Relaxed structures from a DFT study of interstitial O near the interface of amorphous Al2O3 on amorphous InGa3Zn2O8

They can include metastable forms and reference structures, such as a clean host or a free molecule. Learned potentials proposed many of the starting structures, and made any amorphous part.

A periodic cell (Al52Ga30In10O159Zn20), relaxed in r2SCAN:
271
Lattice="11 0 0 0 11 0 0 0 25.3497" pbc="T T T"
Ga 8.297 3.777 0.172
O 7.895 9.412 0.217
O 0.215 9.828 0.195
In 2.612 4.019 0.39
Zn 3.529 0.685 0.678
Zn 7.726 0.397 0.765
O 5.629 7.258 0.756
Ga 9.579 9.037 0.947
Ga 5.597 5.309 0.954
Ga 3.419 7.408 1.016
O 8.798 2.227 1.226
O 5.797 3.201 1.181
O 3.741 5.535 1.159
O 1.487 7.7 1.187
In 10.989 6.117 1.296
O 8.953 5.032 1.466
O 0.546 0.757 1.737
O 2.879 2.346 1.669
O 3.297 10.071 1.687
Zn 0.532 2.708 1.751
Zn 1.405 9.798 1.865
O 6.334 0.396 2.153
O 9.05 10.489 2.189
O 0.911 4.483 2.347
O 9.836 7.685 2.32
O 9.653 2.401 2.403
Ga 6.169 2.142 2.61
O 6.044 5.546 2.8
O 3.9 7.827 2.8
Zn 8.259 6.431 2.858
O 7.235 8.038 3.048
Ga 10.324 0.447 3.146
Zn 8.778 3.868 3.308
Ga 5.606 7.332 3.324
Ga 3.815 9.855 3.432
Ga 2.937 2.039 3.484
In 7.27 10.038 3.463
O 0.372 9.777 3.59
O 4.743 2.561 3.844
O 7.438 2.517 3.902
Zn 4.816 4.622 3.926
O 0.943 6.699 3.891
Ga 10.702 8.055 3.96
O 2.848 0.352 4.087
Ga 1.335 4.818 4.117
O 8.739 5.369 4.425
Zn 2.767 7.17 4.356
O 5.389 9.784 4.364
O 1.868 2.986 4.585
O 10.248 1.521 4.678
O 3.16 5.265 4.716
O 8.516 10.641 4.992
O 2.934 8.944 5.051
Zn 1.547 10.378 5.092
Ga 8.383 1.522 5.224
O 5.193 7.259 5.162
Ga 5.502 2.495 5.591
O 5.921 4.292 5.625
O 10.046 7.995 5.647
O 0.552 4.68 5.849
Zn 10.721 2.904 5.976
Ga 4.612 8.879 5.963
O 6.677 1.205 6.099
In 7.817 5.013 6.301
Zn 4.801 5.907 6.414
O 8.758 2.907 6.519
In 2.464 3.868 6.576
Zn 10.758 6.325 6.592
O 4.062 2.438 6.748
In 9.156 9.582 6.701
O 0.573 10.28 6.704
O 4.566 10.462 6.989
O 7.12 9.184 7.254
Ga 6.348 10.835 7.334
O 1.005 2.461 7.499
O 1.374 7.038 7.456
O 9.234 5.75 7.553
O 6.321 6.036 7.653
Zn 1.517 0.574 7.765
O 3.675 5.1 7.765
O 4.231 8.055 7.774
Ga 0.884 8.728 7.764
O 8.9 0.273 8.085
Ga 4.465 1.906 8.461
In 8.056 2.218 8.49
O 10.147 8.836 8.479
O 6.147 1.152 8.691
Zn 2.906 6.719 8.722
Ga 3.883 9.79 8.672
In 6.199 7.845 8.785
O 3.163 0.728 8.895
Ga 5.45 4.84 8.935
O 2.051 9.521 8.899
O 7.136 4.008 9.047
Ga 0.395 2.731 9.26
Zn 8.802 5.119 9.302
O 9.668 3.218 9.554
O 0.266 0.871 9.744
O 4.522 3.29 9.664
O 5.475 9.688 9.671
O 1.635 3.967 9.84
Ga 9.603 10.934 9.799
Ga 9.525 7.9 9.92
O 4.863 6.307 9.961
O 7.797 7.325 9.988
Zn 1.924 0.024 10.364
O 10.068 6.233 10.433
Zn 6.312 0.224 10.563
O 8.214 1.002 10.568
O 2.115 6.931 10.623
Ga 3.106 3.344 10.826
O 9.809 9.473 10.993
In 0.769 5.398 11.207
O 3.011 9.799 11.323
O 2.463 1.748 11.504
In 9.162 2.587 11.68
Zn 7.876 6.311 11.738
Ga 4.454 6.367 11.763
Ga 2.208 8.292 11.897
O 5.322 1.031 12.041
O 3.546 4.676 12.04
O 0.008 3.527 12.058
O 8.201 4.448 12.127
O 6.1 6.89 12.41
Zn 3.683 0.171 12.514
O 10.293 1.046 12.808
Ga 1.069 1.545 12.764
Ga 9.867 9.108 12.845
O 3.509 7.469 12.973
O 8.523 7.83 12.977
O 0.646 8.333 13
O 0.678 5.644 13.309
Ga 6.19 1.862 13.39
O 1.969 0.054 13.477
Ga 6.756 8.235 13.53
O 8.034 2.105 13.615
O 5.991 3.672 13.668
Al 0.155 4.057 13.828
Zn 4.11 4.125 13.764
Al 7.831 4.087 13.818
O 6.579 10.031 13.759
O 1.369 2.782 14.037
Al 0.727 7.071 14.284
O 9.722 10.017 14.439
Ga 9.456 0.932 14.571
O 9.543 4.02 14.582
O 7.51 5.602 14.781
Al 3.766 7.503 14.806
O 4.216 5.702 15.007
O 5.526 1.355 15.101
O 5.781 7.612 15.08
O 3.399 9.305 15.079
Al 2.03 10.472 15.112
O 2.118 6.821 15.281
O 10.359 7.282 15.339
Al 6.492 10.839 15.295
O 3.318 3.429 15.504
Al 5.891 5.785 15.61
Al 8.794 6.492 15.712
Al 1.509 2.504 15.809
O 8.083 0.369 15.898
O 10.567 1.899 15.877
O 0.851 4.291 15.886
Al 2.556 5.134 15.852
O 2.331 0.944 16.032
Al 9.976 8.996 15.951
O 0.715 9.655 16.02
Al 4.826 2.695 16.148
O 8.289 8.213 16.073
Al 9.861 3.568 16.367
O 5.856 4.123 16.47
O 5.772 9.806 16.503
Al 6.619 8.213 16.72
Al 4.106 9.363 16.721
O 8.159 2.874 16.942
O 9.043 5.185 16.921
O 4.115 7.651 17.015
O 6.735 6.372 17.165
Al 7.375 4.422 17.352
Al 8.046 1.212 17.458
O 4.387 1.945 17.642
O 2.66 5.299 17.601
Al 1.212 9.628 17.748
O 2.966 10.197 17.651
O 1.63 2.564 17.76
Al 2.764 1.027 17.899
Al 2.936 6.977 18.134
O 10.257 9.12 18.073
O 10.407 3.471 18.183
O 1.476 7.962 18.209
O 6.617 0.623 18.309
Al 1.268 4.337 18.316
O 6.93 8.548 18.445
O 9.44 0.813 18.474
Al 0.006 1.801 18.518
O 0.98 0.212 18.565
O 0.203 5.738 18.559
Al 9.549 5.064 18.933
Al 7.33 6.844 18.914
Al 10.835 7.441 18.927
O 7.599 4.784 19.074
O 9.078 6.875 19.073
Al 5.214 1.565 19.188
Al 9.523 10.237 19.326
Al 6.459 10.074 19.355
O 3.478 0.946 19.654
O 4.819 9.352 19.66
O 3.516 6.808 19.774
O 6.032 2.929 20.098
O 1.938 4.242 20.061
O 6.027 6.442 20.056
O 0.543 1.886 20.239
O 8.031 10.064 20.222
Al 1.06 0.139 20.46
Al 6.225 4.712 20.505
O 5.798 0.475 20.598
O 0.279 7.495 20.648
Al 4.98 7.824 20.636
O 2.188 9.737 20.578
O 9.879 4.695 20.654
O 10.518 10.3 20.748
Al 3.86 10.48 20.656
Al 3 5.492 20.804
Al 1.353 3.031 21.241
Al 6.634 1.84 21.445
O 4.436 4.611 21.366
Al 0.109 5.839 21.513
Al 1.812 8.138 21.521
O 6.33 8.525 21.635
O 8.315 2.349 21.942
O 1.862 6.227 21.93
O 3.664 8.179 21.888
Al 7.672 9.541 21.884
O 7.256 4.893 22.023
Al 8.957 4.24 22.138
O 2.739 2.443 22.247
O 1.076 0.374 22.262
O 0.454 3.943 22.417
O 3.988 10.923 22.459
Al 4.188 3.392 22.62
Al 10.694 10.143 22.568
O 9.818 6.043 22.716
O 9.169 9.038 22.709
O 7.163 0.072 22.834
O 5.663 2.447 22.803
Al 2.55 0.805 23.027
O 0.871 8.781 23.026
Al 8.477 1.316 23.397
Al 6.648 5.799 23.436
O 5.062 6.387 23.463
Al 9.312 7.463 23.547
Al 4.285 7.915 23.489
Al 5.434 10.819 23.525
O 9.983 0.456 23.831
O 9.302 3.811 23.943
Al 0.068 3.893 24.1
O 7.647 7.133 24.071
O 5.444 9.162 24.148
O 4.108 3.525 24.384
O 2.944 8.02 24.634
O 2.119 0.525 24.675
O 7.488 1.952 24.734
Al 5.704 2.582 24.742
O 6.712 4.648 24.84
Al 1.101 8.336 24.778
O 5.074 0.89 24.876
O 0.951 5.109 25.014
O 10.312 7.587 25.015
O 0.469 2.515 25.111
Al 6.657 8.255 25.08
Al 0.397 0.681 25.176

A periodic cell (Al52Ga30In10O159Zn20), relaxed in r2SCAN:
271
Lattice="11 0 0 0 11 0 0 0 25.3497" pbc="T T T"
Ga 8.311 3.753 0.136
O 7.929 9.403 0.284
O 0.205 10.012 0.332
In 2.58 3.972 0.407
Zn 3.482 0.698 0.616
O 9.615 1.186 0.602
Zn 7.785 0.344 0.787
O 5.668 7.254 0.782
Ga 5.581 5.308 0.955
Ga 3.396 7.417 1.023
Ga 9.61 9.047 1.035
O 3.709 5.545 1.133
O 9.4 2.501 1.246
O 5.776 3.204 1.163
O 1.491 7.781 1.207
In 0.056 6.156 1.344
O 8.933 4.94 1.516
O 2.928 2.321 1.643
Zn 0.337 2.678 1.734
O 3.257 10.176 1.768
Zn 1.363 10.022 1.97
O 6.405 0.354 2.151
O 9.838 7.624 2.345
O 0.816 4.417 2.36
O 9.122 10.366 2.389
O 0.778 0.996 2.56
Ga 5.997 2.082 2.578
O 5.993 5.514 2.811
O 3.928 7.856 2.787
Zn 8.251 6.326 2.906
O 7.281 7.975 3.141
Zn 8.881 3.682 3.195
Ga 5.62 7.299 3.337
Ga 2.542 1.82 3.386
Ga 10.279 0.314 3.512
Ga 3.86 9.842 3.466
In 7.325 10 3.519
O 7.403 2.517 3.695
O 0.407 9.703 3.736
O 4.6 2.48 3.792
Zn 4.751 4.497 3.848
O 0.941 6.643 3.837
Ga 10.695 7.985 3.992
Ga 1.297 4.752 4.12
O 2.98 0.309 4.288
O 9.938 2.042 4.316
Zn 2.776 7.106 4.293
O 8.761 5.204 4.402
O 5.448 9.708 4.383
O 1.788 2.933 4.622
O 3.129 5.21 4.681
O 8.758 10.81 4.96
O 2.981 8.833 5.07
Ga 8.213 1.659 5.154
O 5.207 7.179 5.174
Zn 1.669 10.261 5.192
Ga 5.283 2.382 5.53
O 5.848 4.161 5.607
O 9.987 7.974 5.661
O 6.551 1.11 5.915
O 0.522 4.699 5.865
Zn 10.594 2.98 5.959
Ga 4.641 8.788 5.984
In 7.75 4.968 6.234
Zn 4.763 5.773 6.354
O 8.636 2.876 6.555
In 2.392 3.83 6.577
Zn 10.704 6.317 6.634
In 9.171 9.617 6.715
O 0.555 10.272 6.723
O 3.942 2.37 6.774
O 4.525 10.407 6.975
O 7.112 9.197 7.164
Ga 6.297 10.831 7.275
O 0.892 2.441 7.475
O 9.169 5.679 7.52
O 1.331 7.024 7.478
O 6.282 5.977 7.622
Zn 1.501 0.587 7.766
O 3.63 5.06 7.753
O 4.226 8.022 7.798
Ga 0.86 8.712 7.804
O 8.886 0.273 8.109
Ga 4.43 1.896 8.474
In 8.024 2.224 8.54
O 10.119 8.824 8.49
O 6.128 1.156 8.615
Zn 2.89 6.683 8.708
In 6.191 7.814 8.742
Ga 3.87 9.764 8.673
O 3.142 0.702 8.9
Ga 5.43 4.821 8.942
O 2.039 9.499 8.918
O 7.104 4.001 9.147
Ga 0.359 2.722 9.259
Zn 8.751 5.131 9.293
O 9.644 3.222 9.575
O 5.493 9.686 9.629
O 4.497 3.275 9.669
O 0.249 0.867 9.765
O 1.609 3.954 9.828
Ga 9.581 10.944 9.823
Ga 9.498 7.907 9.942
O 4.849 6.295 9.954
O 7.772 7.318 9.968
Zn 1.909 0.013 10.371
O 10.039 6.231 10.425
Zn 6.3 0.208 10.546
O 8.182 1.012 10.578
O 2.092 6.921 10.612
Ga 3.078 3.346 10.828
O 9.783 9.479 11.005
In 0.74 5.395 11.198
O 3.021 9.792 11.316
O 2.451 1.745 11.499
In 9.151 2.602 11.695
Zn 7.862 6.31 11.737
Ga 4.454 6.363 11.757
Ga 2.204 8.286 11.88
O 5.321 1.029 12.028
O 3.539 4.675 12.037
O 0.003 3.531 12.069
O 8.197 4.46 12.144
O 6.094 6.899 12.407
Zn 3.678 0.175 12.505
O 10.282 1.048 12.811
Ga 1.058 1.55 12.76
Ga 9.864 9.115 12.86
O 3.505 7.468 12.96
O 8.52 7.834 12.972
O 0.644 8.343 12.988
O 0.675 5.656 13.299
Ga 6.185 1.867 13.38
O 1.964 0.055 13.465
Ga 6.756 8.241 13.53
O 8.028 2.116 13.62
O 5.984 3.675 13.673
Al 0.164 4.072 13.846
Zn 4.105 4.134 13.762
Al 7.825 4.094 13.831
O 6.585 10.039 13.756
O 1.376 2.785 14.03
Al 0.731 7.082 14.274
O 9.724 10.024 14.454
Ga 9.457 0.941 14.579
O 9.54 4.035 14.588
O 7.503 5.61 14.791
Al 3.77 7.513 14.791
O 4.218 5.714 15.003
O 5.523 1.363 15.095
O 5.784 7.623 15.082
O 3.417 9.317 15.064
Al 2.043 10.48 15.101
O 2.123 6.839 15.271
O 10.366 7.288 15.331
Al 6.494 10.851 15.289
O 3.32 3.444 15.505
Al 5.888 5.802 15.623
Al 8.803 6.499 15.702
Al 1.52 2.522 15.801
O 0.853 4.313 15.85
Al 2.557 5.154 15.848
O 8.079 0.39 15.895
O 10.57 1.918 15.882
O 2.337 0.956 16.018
Al 9.99 8.997 15.965
O 0.737 9.651 16.004
Al 4.831 2.71 16.144
O 8.296 8.214 16.068
Al 9.859 3.588 16.372
O 5.856 4.139 16.48
O 5.785 9.817 16.503
Al 6.634 8.226 16.725
Al 4.12 9.369 16.708
O 8.159 2.897 16.946
O 9.048 5.207 16.927
O 4.119 7.661 17.015
O 6.731 6.388 17.181
Al 7.378 4.447 17.362
Al 8.043 1.234 17.453
O 4.389 1.955 17.637
O 2.657 5.319 17.597
O 2.981 10.206 17.634
O 1.639 2.591 17.742
Al 1.229 9.636 17.73
Al 2.768 1.036 17.879
O 10.257 9.13 18.035
Al 2.945 6.994 18.141
O 10.413 3.493 18.184
O 1.48 7.976 18.218
O 6.62 0.644 18.314
Al 1.284 4.352 18.334
O 6.96 8.574 18.448
O 1.001 0.235 18.52
O 9.448 0.829 18.451
Al 0.013 1.82 18.493
O 0.215 5.749 18.584
Al 7.345 6.867 18.924
Al 9.559 5.081 18.954
Al 10.85 7.453 18.95
O 7.611 4.803 19.087
O 9.092 6.894 19.09
Al 5.21 1.582 19.186
Al 9.523 10.249 19.287
Al 6.473 10.095 19.362
O 3.471 0.95 19.649
O 4.836 9.366 19.655
O 3.532 6.826 19.779
O 6.02 2.956 20.096
O 1.971 4.256 20.062
O 6.044 6.47 20.069
O 0.563 1.908 20.208
O 8.049 10.108 20.226
Al 1.11 0.155 20.402
Al 6.228 4.739 20.518
O 5.796 0.498 20.602
Al 4.994 7.848 20.647
O 2.214 9.727 20.551
O 9.883 4.72 20.684
O 0.29 7.506 20.675
O 10.57 10.288 20.661
Al 3.876 10.487 20.657
Al 3.017 5.514 20.814
Al 1.383 3.032 21.232
Al 6.62 1.871 21.442
O 4.453 4.64 21.381
Al 1.836 8.155 21.536
Al 0.135 5.845 21.553
O 6.34 8.572 21.635
O 8.289 2.384 21.938
O 1.892 6.259 21.942
O 3.687 8.204 21.904
Al 7.689 9.573 21.888
O 7.264 4.928 22.034
Al 8.942 4.236 22.136
O 1.125 0.382 22.186
O 2.766 2.444 22.237
O 0.529 3.993 22.409
Al 10.713 10.14 22.456
O 4.006 10.922 22.465
Al 4.192 3.415 22.63
O 9.195 9.037 22.66
O 5.668 2.47 22.811
O 9.874 6.056 22.788
O 7.173 0.098 22.865
Al 2.562 0.805 23.013
O 0.893 8.839 23.048
Al 8.468 1.366 23.408
Al 6.668 5.835 23.455
O 5.084 6.426 23.48
Al 4.303 7.951 23.512
Al 5.448 10.827 23.535
O 10.004 0.465 23.571
Al 9.354 7.506 23.569
O 9.347 3.767 23.911
Al 0.108 3.966 24.087
O 7.683 7.164 24.083
O 5.482 9.178 24.175
O 4.101 3.55 24.386
O 2.034 0.49 24.637
Al 5.691 2.604 24.747
O 2.965 8.1 24.66
O 7.498 2.033 24.791
O 6.732 4.679 24.847
Al 1.123 8.471 24.831
Al 0.23 0.78 24.937
O 5.065 0.906 24.869
O 0.948 5.169 25.047
O 10.345 7.72 25.041
O 0.646 2.573 25.052
Al 6.687 8.261 25.113

A periodic cell (Al52Ga30In10O159Zn20, charge +1, net moment 1 μB), relaxed in r2SCAN:
271
Lattice="11 0 0 0 11 0 0 0 25.3497" pbc="T T T"
Ga 8.257 3.816 0.128
O 7.869 9.378 0.211
O 0.219 9.82 0.213
In 2.616 4.009 0.324
Zn 7.617 0.313 0.693
Zn 3.526 0.681 0.666
O 5.602 7.234 0.759
Ga 9.563 9.022 0.945
Ga 5.581 5.295 0.956
Ga 3.413 7.379 1.011
O 8.925 2.222 1.159
O 5.801 3.198 1.174
O 3.718 5.502 1.173
O 1.476 7.683 1.196
In 10.978 6.105 1.324
O 8.892 5.014 1.466
O 2.813 2.369 1.703
O 3.277 10.097 1.702
O 0.484 0.747 1.766
Zn 0.677 2.636 1.822
Zn 1.402 9.748 1.861
O 6.34 0.41 2.163
O 9.031 10.477 2.166
O 9.635 2.399 2.291
O 9.825 7.672 2.333
O 0.735 4.425 2.433
Ga 6.162 2.154 2.614
O 6.038 5.547 2.801
O 3.884 7.83 2.788
Zn 8.232 6.455 2.877
O 7.213 8.057 3.02
Ga 10.307 0.325 3.22
Zn 8.808 3.932 3.267
Ga 5.59 7.339 3.311
Ga 3.813 9.85 3.434
Ga 2.961 2.039 3.531
In 7.272 10.046 3.476
O 0.388 9.742 3.605
O 7.532 2.542 3.793
O 4.764 2.563 3.854
Zn 4.82 4.637 3.945
O 0.95 6.68 3.875
Ga 10.697 8.017 3.978
O 2.858 0.349 4.105
Ga 1.318 4.803 4.151
O 8.754 5.397 4.429
Zn 2.771 7.159 4.358
O 5.393 9.774 4.357
O 10.236 1.627 4.567
O 1.88 2.982 4.618
O 3.153 5.259 4.714
O 8.625 10.672 4.921
O 2.941 8.934 5.046
O 5.185 7.253 5.149
Zn 1.576 10.367 5.121
Ga 8.39 1.557 5.181
Ga 5.478 2.494 5.627
O 5.942 4.276 5.623
O 10.046 7.989 5.66
O 0.553 4.677 5.882
O 6.669 1.168 5.98
Zn 10.726 2.889 6.001
Ga 4.616 8.875 5.967
In 7.826 5.024 6.311
Zn 4.809 5.909 6.414
O 8.752 2.901 6.499
In 2.454 3.873 6.622
Zn 10.77 6.327 6.631
In 9.178 9.607 6.692
O 0.555 10.288 6.696
O 4.054 2.442 6.774
O 4.561 10.476 6.971
O 7.131 9.207 7.202
Ga 6.345 10.852 7.293
O 1.004 2.447 7.511
O 1.389 7.053 7.464
O 9.244 5.741 7.562
O 6.331 6.055 7.64
Zn 1.51 0.556 7.813
O 3.691 5.11 7.767
O 4.244 8.075 7.774
Ga 0.883 8.738 7.772
O 8.929 0.289 8.063
Ga 4.484 1.927 8.49
In 8.081 2.227 8.487
O 10.148 8.858 8.489
O 6.176 1.176 8.634
Zn 2.935 6.737 8.726
Ga 3.895 9.82 8.67
In 6.218 7.864 8.774
O 3.196 0.745 8.928
Ga 5.47 4.859 8.941
O 2.052 9.58 8.867
O 7.151 4.02 9.026
Ga 0.406 2.742 9.283
Zn 8.813 5.129 9.32
O 9.674 3.222 9.542
O 5.503 9.713 9.642
O 0.284 0.876 9.746
O 4.55 3.311 9.684
O 1.665 3.982 9.814
Ga 9.626 10.925 9.78
Ga 9.532 7.913 9.934
O 4.874 6.327 9.955
O 7.808 7.324 9.979
Zn 1.948 0.062 10.399
O 10.091 6.246 10.42
O 8.227 0.994 10.545
Zn 6.334 0.229 10.553
O 2.135 6.97 10.611
Ga 3.121 3.362 10.834
O 9.823 9.483 10.998
In 0.807 5.431 11.176
O 3.03 9.809 11.319
O 2.471 1.78 11.532
In 9.153 2.573 11.669
Zn 7.881 6.319 11.747
Ga 4.464 6.385 11.762
Ga 2.221 8.311 11.913
O 5.335 1.038 12.021
O 0.014 3.53 11.97
O 3.536 4.704 12.041
O 8.233 4.456 12.126
O 6.109 6.901 12.404
Zn 3.714 0.164 12.529
O 10.311 1.084 12.826
Ga 1.094 1.565 12.806
Ga 9.876 9.11 12.852
O 3.518 7.478 12.977
O 8.526 7.841 12.967
O 0.657 8.337 13.006
O 0.648 5.648 13.289
Ga 6.19 1.875 13.38
O 1.992 0.072 13.485
Ga 6.761 8.245 13.531
O 8.036 2.116 13.605
O 5.996 3.687 13.638
Al 0.081 4.056 13.694
O 6.573 10.041 13.748
Zn 4.117 4.147 13.764
Al 7.833 4.092 13.815
O 1.307 2.85 14.07
Al 0.724 7.062 14.285
O 9.731 10.027 14.438
Ga 9.46 0.94 14.583
O 9.56 4.024 14.581
O 7.518 5.607 14.774
Al 3.767 7.502 14.816
O 4.227 5.707 15.013
O 5.523 1.365 15.085
O 5.786 7.618 15.076
O 3.392 9.306 15.075
Al 2.029 10.477 15.122
O 2.118 6.797 15.273
O 10.357 7.283 15.337
Al 6.491 10.849 15.285
O 3.316 3.432 15.492
Al 5.902 5.79 15.609
Al 8.792 6.497 15.721
Al 1.482 2.51 15.84
O 8.081 0.373 15.891
O 10.566 1.898 15.889
Al 2.579 5.13 15.881
O 2.325 0.955 16.028
Al 9.978 8.999 15.954
O 0.715 9.658 16.025
Al 4.822 2.697 16.146
O 0.881 4.28 16.104
O 8.289 8.221 16.066
Al 9.878 3.571 16.381
O 5.862 4.121 16.457
O 5.77 9.817 16.494
Al 6.617 8.222 16.713
Al 4.105 9.375 16.713
O 8.161 2.869 16.933
O 9.043 5.181 16.918
O 4.118 7.664 17.008
O 6.742 6.377 17.158
Al 7.379 4.413 17.347
Al 8.05 1.21 17.457
O 4.386 1.945 17.639
O 2.712 5.311 17.626
O 2.963 10.203 17.648
O 1.625 2.526 17.8
Al 1.209 9.626 17.755
Al 2.762 1.028 17.908
Al 2.951 6.989 18.144
O 10.252 9.109 18.07
O 10.384 3.455 18.207
Al 1.248 4.343 18.22
O 1.482 7.962 18.215
O 6.616 0.622 18.309
O 6.927 8.554 18.437
O 9.431 0.799 18.485
Al 0 1.794 18.545
O 0.195 5.74 18.545
O 0.966 0.192 18.59
Al 9.551 5.058 18.935
Al 7.33 6.849 18.905
Al 10.834 7.436 18.922
O 7.594 4.779 19.07
O 9.073 6.87 19.081
Al 5.214 1.56 19.184
Al 6.46 10.079 19.348
Al 9.514 10.22 19.328
O 3.492 0.937 19.656
O 4.829 9.35 19.681
O 3.516 6.823 19.792
O 1.909 4.248 20.039
O 6.028 2.931 20.092
O 6.029 6.448 20.052
O 8.021 10.037 20.232
O 0.521 1.865 20.27
Al 1.038 0.122 20.475
Al 6.227 4.714 20.481
O 5.814 0.478 20.606
O 0.278 7.489 20.647
Al 4.976 7.819 20.648
O 2.181 9.734 20.589
O 9.883 4.691 20.658
Al 3.851 10.474 20.66
Al 2.985 5.479 20.779
O 10.5 10.277 20.76
Al 1.338 3.043 21.221
Al 6.637 1.853 21.429
O 4.43 4.607 21.354
Al 0.111 5.838 21.506
Al 1.81 8.126 21.517
O 6.317 8.495 21.685
O 1.863 6.216 21.929
O 3.654 8.188 21.897
Al 7.66 9.52 21.891
O 8.312 2.34 21.954
O 7.251 4.886 22.011
Al 8.959 4.243 22.132
O 2.724 2.431 22.231
O 1.055 0.342 22.287
O 0.453 3.928 22.436
O 3.979 10.926 22.468
Al 4.182 3.37 22.585
Al 10.681 10.114 22.571
O 9.821 6.033 22.721
O 9.157 9.021 22.726
O 5.664 2.435 22.8
O 7.163 0.043 22.865
Al 2.532 0.802 23.022
O 0.856 8.753 23.034
Al 8.466 1.294 23.396
Al 6.621 5.796 23.406
O 5.038 6.383 23.482
Al 4.265 7.914 23.491
Al 5.425 10.806 23.521
Al 9.301 7.445 23.552
O 9.97 0.444 23.856
O 9.295 3.814 23.947
Al 0.059 3.881 24.113
O 7.636 7.1 24.08
O 5.416 9.156 24.172
O 4.102 3.495 24.36
O 2.928 8.003 24.644
O 2.111 0.548 24.685
Al 5.706 2.578 24.72
O 7.494 1.945 24.754
O 6.667 4.629 24.809
Al 1.089 8.315 24.778
O 5.095 0.878 24.893
O 0.934 5.1 25.045
O 10.293 7.578 25.033
Al 6.63 8.221 25.069
Al 0.375 0.675 25.169
O 0.463 2.514 25.15
